Relaxed structures: P63/mmc Nb2AlC(0001) on P4/nmm PrOCl(001)

12 cells of Nb2AlC(0001) on 6 of PrOCl(001), with [11-20] along [120]; the film is strained by +3.3% and −3.5% in the plane and +0.3% along its normal. The learned potential PET-MAD placed the film on the substrate, for up to three pairs of terminations. DFT then relaxed up to 6 Å on each side of the interface, with the rest of the substrate held and the rest of the film rigid, and the same atoms of each slab alone.

The interface (24 Al, 24 C, 36 Cl, 48 Nb, 36 O and 36 Pr atoms), relaxed in r2SCAN+rVV10:
204
Lattice="4.0679 8.1358 0 -8.1358 8.1358 0 0 0 46.08" pbc="T T F"
Cl -2.034 4.07 6.659
Cl 2.034 4.07 6.659
Cl -6.102 8.137 6.659
Cl -2.034 8.137 6.659
Cl 2.034 8.137 6.659
Cl -2.034 12.205 6.659
Pr 0.004 2.033 8.083
Pr -4.064 6.101 8.083
Pr 0.004 6.101 8.083
Pr -4.064 10.169 8.083
Pr 0.004 10.169 8.083
Pr -4.064 14.236 8.083
O -2.03 2.034 9.31
O -4.062 4.069 9.313
O 0.006 4.069 9.313
O -6.097 6.102 9.31
O -2.029 6.102 9.31
O 2.038 6.102 9.31
O -8.13 8.137 9.313
O -4.062 8.137 9.313
O 0.006 8.137 9.313
O -6.097 10.17 9.31
O -2.029 10.17 9.31
O -4.062 12.205 9.313
Pr -2.033 4.069 10.533
Pr 2.035 4.069 10.533
Pr -6.101 8.137 10.533
Pr -2.033 8.137 10.533
Pr 2.035 8.137 10.533
Pr -2.033 12.205 10.533
Cl 0 2.034 11.907
Cl -4.068 6.102 11.907
Cl 0 6.102 11.907
Cl -4.068 10.17 11.907
Cl 0 10.17 11.907
Cl -4.068 14.238 11.907
Cl -2.034 4.068 13.655
Cl 2.034 4.068 13.655
Cl -6.102 8.136 13.655
Cl -2.034 8.136 13.655
Cl 2.034 8.136 13.655
Cl -2.034 12.204 13.655
Pr 0 2.034 14.983
Pr -4.068 6.102 14.983
Pr 0 6.102 14.983
Pr -4.068 10.17 14.983
Pr 0 10.17 14.983
Pr -4.068 14.238 14.983
O 0 0 16.183
O -2.034 2.034 16.183
O -4.068 4.068 16.183
O 0 4.068 16.183
O -6.102 6.102 16.183
O -2.034 6.102 16.183
O 2.034 6.102 16.183
O -4.068 8.136 16.183
O 0 8.136 16.183
O -6.102 10.17 16.183
O -2.034 10.17 16.183
O -4.068 12.204 16.183
Pr -2.034 4.068 17.382
Pr 2.034 4.068 17.382
Pr -6.102 8.136 17.382
Pr -2.034 8.136 17.382
Pr 2.034 8.136 17.382
Pr -2.034 12.204 17.382
Cl 0 2.034 18.711
Cl -4.068 6.102 18.711
Cl 0 6.102 18.711
Cl -4.068 10.17 18.711
Cl 0 10.17 18.711
Cl -4.068 14.238 18.711
Cl -2.034 4.068 20.458
Cl 2.034 4.068 20.458
Cl -6.102 8.136 20.458
Cl -2.034 8.136 20.458
Cl 2.034 8.136 20.458
Cl -2.034 12.204 20.458
Pr -0.03 6.1 21.748
Pr -4.035 14.244 21.743
Pr -0.012 2.022 21.787
Pr -4.076 6.087 21.805
Pr -4.053 10.147 21.799
Pr 0.002 10.153 21.848
O 2.043 6.112 22.834
O -0.027 4.045 22.939
O -4.038 12.186 22.922
O -6.085 6.106 22.993
O -2.072 6.081 22.991
O -4.07 8.142 23.036
O -0.013 8.122 22.973
O -8.12 8.152 23
O -6.097 10.164 22.995
O -2.034 10.147 23.111
O 2.038 10.147 23.102
O -0.002 12.171 23.065
Pr 2.039 4.13 24.084
Pr -2.018 4.074 24.222
Pr 2.047 8.04 24.192
Pr -6.113 8.133 24.203
Pr -2.031 8.07 24.235
Pr -2.058 12.216 24.216
Cl 0.073 6.045 25.2
Cl -4.129 14.163 25.242
Cl -4.171 6.138 25.523
Cl 0.353 2.344 25.793
Cl 0.082 9.65 25.83
Cl -4.366 10.498 25.767
Nb -5.718 5.985 27.72
Nb -2.709 6.002 27.748
Nb 0.346 6.062 27.735
Nb -4.735 14.195 27.73
Nb -1.026 3.289 27.828
Nb -1.354 8.72 27.826
Nb 1.658 8.734 27.83
Nb -7.453 8.771 27.812
Nb -4.368 8.774 27.811
Nb -6.085 11.418 27.763
Nb -3.016 11.435 27.831
Nb 0.02 11.417 27.786
C -4.274 6.946 28.946
C -3.235 15.074 28.934
C -0.903 1.521 29.02
C -2.582 4.22 28.999
C 0.478 4.246 28.96
C -1.222 6.924 28.981
C 1.834 6.924 28.981
C -5.974 9.65 29.019
C -2.912 9.657 29.038
C 0.122 9.677 29.044
C -4.614 12.38 28.957
C -1.546 12.363 28.998
Nb -1.099 5.147 30.24
Nb 1.95 5.141 30.213
Nb -4.146 5.16 30.236
Nb -5.84 7.843 30.226
Nb 3.316 7.858 30.235
Nb -3.136 13.292 30.228
Nb 0.599 2.441 30.269
Nb -2.799 7.84 30.257
Nb 0.261 7.847 30.257
Nb -4.503 10.586 30.268
Nb -1.448 10.582 30.276
Nb 1.605 10.58 30.285
Al -0.93 3.357 32.496
Al -5.676 6.069 32.496
Al -2.625 6.069 32.496
Al 0.426 6.069 32.496
Al -7.371 8.78 32.496
Al -4.32 8.78 32.496
Al -1.269 8.78 32.496
Al 1.782 8.78 32.496
Al -6.015 11.492 32.496
Al -2.964 11.492 32.496
Al 0.087 11.492 32.496
Al -4.659 14.204 32.496
Nb -2.414 2.446 34.734
Nb 0.637 2.446 34.734
Nb -4.109 5.158 34.734
Nb -1.058 5.158 34.734
Nb 1.993 5.158 34.734
Nb -5.804 7.87 34.734
Nb -2.753 7.87 34.734
Nb 0.298 7.87 34.734
Nb 3.349 7.87 34.734
Nb -4.448 10.582 34.734
Nb -1.397 10.582 34.734
Nb -3.092 13.294 34.734
C -0.848 1.534 35.989
C -2.543 4.246 35.989
C 0.508 4.246 35.989
C -4.238 6.957 35.989
C -1.187 6.958 35.989
C 1.864 6.958 35.989
C -5.933 9.669 35.989
C -2.882 9.669 35.989
C 0.169 9.669 35.989
C -4.577 12.381 35.989
C -1.526 12.381 35.989
C -3.221 15.093 35.989
Nb -0.974 3.334 37.227
Nb -5.72 6.046 37.227
Nb -2.669 6.046 37.227
Nb 0.382 6.046 37.227
Nb -7.414 8.758 37.227
Nb -4.364 8.758 37.227
Nb -1.313 8.758 37.227
Nb 1.738 8.758 37.227
Nb -6.059 11.47 37.227
Nb -3.008 11.47 37.227
Nb 0.043 11.47 37.227
Nb -4.703 14.182 37.227
Al 0.588 2.427 39.448
Al -4.157 5.139 39.448
Al -1.107 5.139 39.448
Al 1.944 5.139 39.448
Al -5.853 7.851 39.448
Al -2.802 7.851 39.448
Al 0.249 7.851 39.448
Al 3.3 7.851 39.448
Al -4.497 10.563 39.448
Al -1.446 10.563 39.448
Al 1.605 10.563 39.448
Al -3.141 13.275 39.448

The strained slab of P63/mmc Nb2AlC(0001) alone (24 Al, 24 C and 48 Nb atoms), relaxed in r2SCAN+rVV10:
96
Lattice="4.0679 8.1358 0 -8.1358 8.1358 0 0 0 25.6" pbc="T T F"
Nb -1.044 3.261 6.963
Nb -5.79 5.973 6.963
Nb -2.739 5.973 6.962
Nb 0.312 5.973 6.963
Nb -7.485 8.685 6.963
Nb -4.434 8.685 6.963
Nb -1.383 8.685 6.963
Nb 1.668 8.685 6.963
Nb -6.129 11.397 6.963
Nb -3.078 11.397 6.963
Nb -0.027 11.397 6.963
Nb -4.773 14.109 6.963
C -0.918 1.465 8.143
C -2.614 4.177 8.143
C 0.437 4.177 8.143
C -4.308 6.889 8.143
C -1.258 6.889 8.143
C 1.793 6.889 8.143
C -6.003 9.601 8.143
C -2.953 9.601 8.143
C 0.098 9.601 8.143
C -4.647 12.312 8.143
C -1.597 12.312 8.143
C -3.291 15.024 8.143
Nb 0.563 2.378 9.406
Nb -4.183 5.09 9.406
Nb -1.131 5.09 9.406
Nb 1.919 5.09 9.406
Nb -5.877 7.802 9.406
Nb -2.826 7.802 9.406
Nb 0.224 7.802 9.406
Nb 3.275 7.802 9.406
Nb -4.521 10.514 9.406
Nb -1.471 10.514 9.406
Nb 1.58 10.514 9.406
Nb -3.166 13.226 9.406
Al -0.966 3.298 11.662
Al -5.712 6.01 11.662
Al -2.661 6.01 11.662
Al 0.39 6.01 11.662
Al -7.407 8.722 11.662
Al -4.356 8.722 11.662
Al -1.305 8.722 11.662
Al 1.746 8.722 11.662
Al -6.051 11.434 11.662
Al -3 11.434 11.662
Al 0.051 11.434 11.662
Al -4.695 14.146 11.662
Nb 0.601 2.388 13.9
Nb -4.145 5.1 13.9
Nb -1.094 5.1 13.9
Nb 1.957 5.1 13.9
Nb -5.84 7.812 13.9
Nb -2.789 7.812 13.9
Nb 0.262 7.812 13.9
Nb 3.313 7.812 13.9
Nb -4.484 10.524 13.9
Nb -1.433 10.524 13.9
Nb 1.618 10.524 13.9
Nb -3.128 13.236 13.9
C -0.884 1.476 15.154
C -2.579 4.188 15.154
C 0.472 4.188 15.154
C -4.274 6.899 15.154
C -1.223 6.899 15.154
C 1.828 6.899 15.154
C -5.969 9.611 15.154
C -2.918 9.611 15.154
C 0.133 9.611 15.154
C -4.613 12.323 15.154
C -1.562 12.323 15.154
C -3.257 15.035 15.154
Nb -1.01 3.276 16.392
Nb -5.756 5.988 16.392
Nb -2.705 5.988 16.392
Nb 0.346 5.988 16.392
Nb -7.451 8.7 16.392
Nb -4.4 8.7 16.392
Nb -1.349 8.7 16.392
Nb 1.702 8.7 16.392
Nb -6.095 11.412 16.392
Nb -3.044 11.412 16.392
Nb 0.007 11.412 16.392
Nb -4.739 14.124 16.392
Al 0.552 2.369 18.613
Al -4.194 5.081 18.613
Al -1.143 5.081 18.613
Al 1.908 5.081 18.613
Al -5.889 7.793 18.613
Al -2.838 7.793 18.613
Al 0.213 7.793 18.613
Al 3.264 7.793 18.613
Al -4.533 10.505 18.613
Al -1.482 10.505 18.613
Al 1.569 10.505 18.613
Al -3.177 13.217 18.613

The interface (24 Al, 24 C, 36 Cl, 48 Nb, 36 O and 36 Pr atoms), relaxed in r2SCAN+rVV10:
204
Lattice="4.0679 8.1358 0 -8.1358 8.1358 0 0 0 46.08" pbc="T T F"
Cl -2.034 4.07 6.564
Cl 2.034 4.07 6.564
Cl -6.102 8.137 6.564
Cl -2.034 8.137 6.564
Cl 2.034 8.137 6.564
Cl -2.034 12.205 6.564
Pr 0.004 2.033 7.988
Pr -4.064 6.101 7.988
Pr 0.004 6.101 7.988
Pr -4.064 10.169 7.988
Pr 0.004 10.169 7.988
Pr -4.064 14.236 7.988
O -2.03 2.034 9.215
O -4.062 4.069 9.217
O 0.006 4.069 9.217
O -6.097 6.102 9.215
O -2.029 6.102 9.215
O 2.038 6.102 9.215
O -8.13 8.137 9.217
O -4.062 8.137 9.217
O 0.006 8.137 9.217
O -6.097 10.17 9.215
O -2.029 10.17 9.215
O -4.062 12.205 9.217
Pr -2.033 4.069 10.438
Pr 2.035 4.069 10.438
Pr -6.101 8.137 10.438
Pr -2.033 8.137 10.438
Pr 2.035 8.137 10.438
Pr -2.033 12.205 10.438
Cl 0 2.034 11.812
Cl -4.068 6.102 11.812
Cl 0 6.102 11.812
Cl -4.068 10.17 11.812
Cl 0 10.17 11.812
Cl -4.068 14.238 11.812
Cl -2.034 4.068 13.559
Cl 2.034 4.068 13.559
Cl -6.102 8.136 13.559
Cl -2.034 8.136 13.559
Cl 2.034 8.136 13.559
Cl -2.034 12.204 13.559
Pr 0 2.034 14.888
Pr -4.068 6.102 14.888
Pr 0 6.102 14.888
Pr -4.068 10.17 14.888
Pr 0 10.17 14.888
Pr -4.068 14.238 14.888
O 0 0 16.087
O -2.034 2.034 16.087
O -4.068 4.068 16.087
O 0 4.068 16.087
O -6.102 6.102 16.087
O -2.034 6.102 16.087
O 2.034 6.102 16.087
O -4.068 8.136 16.087
O 0 8.136 16.087
O -6.102 10.17 16.087
O -2.034 10.17 16.087
O -4.068 12.204 16.087
Pr -2.034 4.068 17.287
Pr 2.034 4.068 17.287
Pr -6.102 8.136 17.287
Pr -2.034 8.136 17.287
Pr 2.034 8.136 17.287
Pr -2.034 12.204 17.287
Cl 0 2.034 18.615
Cl -4.068 6.102 18.615
Cl 0 6.102 18.615
Cl -4.068 10.17 18.615
Cl 0 10.17 18.615
Cl -4.068 14.238 18.615
Cl -2.034 4.068 20.363
Cl 2.034 4.068 20.363
Cl -6.102 8.136 20.363
Cl -2.034 8.136 20.363
Cl 2.034 8.136 20.363
Cl -2.034 12.204 20.363
Pr -0.016 2.06 21.695
Pr -4.072 6.082 21.701
Pr -0.041 6.083 21.702
Pr -4.085 10.178 21.7
Pr -0.011 10.184 21.698
Pr -4.064 14.242 21.673
O -0.004 0.016 22.834
O -6.096 6.096 22.88
O -2.056 6.091 22.916
O 2.001 6.078 22.879
O -4.089 8.133 22.859
O -0.026 8.133 22.851
O -6.142 10.19 22.906
O -2.032 10.194 22.903
O 2.024 10.178 22.912
O -4.084 12.222 22.869
O -0.016 4.067 23.006
O -0.01 12.187 22.975
Pr 2.025 8.109 24.013
Pr -6.108 8.134 24.089
Pr -2.08 8.162 24.084
Pr -6.082 12.211 24.111
Pr -2.072 12.222 24.123
Pr -2.056 4.069 24.177
Cl -4.139 10.22 25.28
Cl -4.035 14.33 25.264
Cl -4.049 6.169 25.423
Cl -0.239 6.379 25.526
Cl 0.142 9.852 25.511
Cl -0.134 1.678 25.569
Al -2.132 3.942 27.791
Al -1.52 12.074 27.808
Al -0.452 1.224 27.941
Al 0.938 4.009 27.866
Al 2.2 6.413 27.927
Al -4.008 6.637 27.854
Al -0.989 6.659 27.902
Al -5.63 8.946 27.89
Al -2.569 9.02 27.893
Al 0.338 9.479 27.895
Al -4.342 12.031 27.926
Al -2.87 14.753 27.913
Nb 1.958 8.386 30.003
Nb 0.261 11.132 30.04
Nb -0.725 2.97 30.073
Nb -5.484 5.677 30.087
Nb -2.445 5.692 30.056
Nb 0.611 5.67 30.096
Nb -7.2 8.374 30.14
Nb -4.131 8.367 30.142
Nb -1.054 8.389 30.118
Nb -5.829 11.062 30.078
Nb -2.787 11.066 30.097
Nb -4.458 13.787 30.1
C 0.818 2.036 31.344
C 2.182 4.73 31.336
C -3.913 4.756 31.323
C -0.876 4.75 31.326
C 0.508 7.461 31.326
C 3.518 7.451 31.333
C -1.203 10.188 31.325
C 1.839 10.173 31.282
C -2.896 12.868 31.339
C -5.623 7.451 31.372
C -2.55 7.457 31.357
C -4.269 10.163 31.35
Nb -0.678 1.116 32.575
Nb -2.356 3.823 32.56
Nb 0.698 3.822 32.586
Nb -4.041 6.532 32.594
Nb -0.986 6.535 32.586
Nb 2.053 6.536 32.579
Nb -5.748 9.252 32.599
Nb -2.677 9.255 32.594
Nb 0.374 9.257 32.565
Nb -4.384 11.956 32.592
Nb -1.328 11.959 32.584
Nb -3.036 14.661 32.598
Al -0.828 2.896 34.824
Al -5.574 5.608 34.824
Al -2.523 5.608 34.824
Al 0.528 5.608 34.824
Al -7.269 8.32 34.824
Al -4.218 8.32 34.824
Al -1.167 8.32 34.824
Al 1.884 8.32 34.824
Al -5.913 11.032 34.824
Al -2.862 11.032 34.824
Al 0.189 11.032 34.824
Al -4.557 13.744 34.824
Nb -0.692 1.099 37.065
Nb -2.387 3.811 37.065
Nb 0.664 3.811 37.065
Nb -4.082 6.523 37.065
Nb -1.031 6.523 37.065
Nb 2.02 6.523 37.065
Nb -5.777 9.235 37.065
Nb -2.726 9.235 37.065
Nb 0.325 9.235 37.065
Nb -4.421 11.947 37.065
Nb -1.37 11.947 37.065
Nb -3.065 14.659 37.065
C 0.794 2.011 38.325
C -3.952 4.723 38.325
C -0.901 4.723 38.325
C 2.15 4.723 38.325
C -5.647 7.435 38.325
C -2.596 7.435 38.325
C 0.455 7.435 38.325
C 3.506 7.435 38.325
C -4.291 10.147 38.325
C -1.24 10.147 38.325
C 1.811 10.147 38.325
C -2.935 12.859 38.325
Nb -0.771 2.922 39.502
Nb -5.517 5.634 39.502
Nb -2.466 5.634 39.502
Nb 0.584 5.634 39.502
Nb -7.212 8.346 39.502
Nb -4.161 8.346 39.502
Nb -1.111 8.346 39.502
Nb 1.94 8.346 39.502
Nb -5.856 11.058 39.502
Nb -2.805 11.058 39.502
Nb 0.245 11.058 39.502
Nb -4.5 13.77 39.502

The strained slab of P63/mmc Nb2AlC(0001) alone (24 Al, 24 C and 48 Nb atoms), relaxed in r2SCAN+rVV10:
96
Lattice="4.0679 8.1358 0 -8.1358 8.1358 0 0 0 25.6" pbc="T T F"
Al -0.605 1.168 6.981
Al -2.3 3.881 6.981
Al 0.751 3.88 6.981
Al -3.995 6.592 6.981
Al -0.943 6.592 6.981
Al 2.107 6.592 6.981
Al -5.69 9.304 6.981
Al -2.639 9.304 6.981
Al 0.412 9.304 6.981
Al -4.334 12.016 6.981
Al -1.283 12.016 6.981
Al -2.978 14.728 6.981
Nb -0.754 2.97 9.201
Nb -5.5 5.681 9.202
Nb -2.449 5.681 9.202
Nb 0.602 5.682 9.202
Nb -7.195 8.393 9.202
Nb -4.144 8.393 9.202
Nb -1.093 8.393 9.201
Nb 1.958 8.393 9.201
Nb -5.839 11.105 9.201
Nb -2.788 11.105 9.201
Nb 0.263 11.105 9.201
Nb -4.483 13.817 9.202
C 0.808 2.046 10.453
C -3.938 4.758 10.453
C -0.887 4.758 10.453
C 2.164 4.758 10.453
C -5.633 7.47 10.453
C -2.582 7.47 10.453
C 0.469 7.47 10.453
C 3.52 7.47 10.453
C -4.277 10.182 10.453
C -1.226 10.182 10.453
C 1.825 10.182 10.453
C -2.921 12.893 10.453
Nb -0.677 1.128 11.7
Nb -2.372 3.84 11.7
Nb 0.679 3.84 11.7
Nb -4.067 6.552 11.7
Nb -1.016 6.551 11.7
Nb 2.035 6.552 11.7
Nb -5.762 9.263 11.7
Nb -2.711 9.263 11.7
Nb 0.34 9.263 11.7
Nb -4.406 11.975 11.7
Nb -1.355 11.975 11.7
Nb -3.05 14.687 11.7
Al -0.827 2.922 13.936
Al -5.573 5.634 13.936
Al -2.522 5.634 13.936
Al 0.529 5.634 13.936
Al -7.268 8.346 13.936
Al -4.217 8.346 13.936
Al -1.166 8.346 13.936
Al 1.885 8.346 13.936
Al -5.912 11.058 13.936
Al -2.861 11.058 13.936
Al 0.19 11.058 13.936
Al -4.556 13.77 13.936
Nb -0.691 1.125 16.178
Nb -2.386 3.837 16.178
Nb 0.665 3.837 16.178
Nb -4.081 6.549 16.178
Nb -1.03 6.549 16.178
Nb 2.021 6.549 16.178
Nb -5.776 9.261 16.178
Nb -2.725 9.261 16.178
Nb 0.326 9.261 16.178
Nb -4.42 11.973 16.178
Nb -1.369 11.973 16.178
Nb -3.064 14.685 16.178
C 0.795 2.037 17.438
C -3.951 4.749 17.438
C -0.9 4.749 17.438
C 2.151 4.749 17.438
C -5.646 7.461 17.438
C -2.595 7.461 17.438
C 0.456 7.461 17.438
C 3.507 7.461 17.438
C -4.29 10.173 17.438
C -1.239 10.173 17.438
C 1.812 10.173 17.438
C -2.934 12.885 17.438
Nb -0.771 2.948 18.615
Nb -5.517 5.66 18.615
Nb -2.466 5.66 18.615
Nb 0.585 5.66 18.615
Nb -7.212 8.372 18.615
Nb -4.161 8.372 18.615
Nb -1.11 8.372 18.615
Nb 1.941 8.372 18.615
Nb -5.856 11.084 18.615
Nb -2.805 11.084 18.615
Nb 0.246 11.084 18.615
Nb -4.5 13.796 18.615
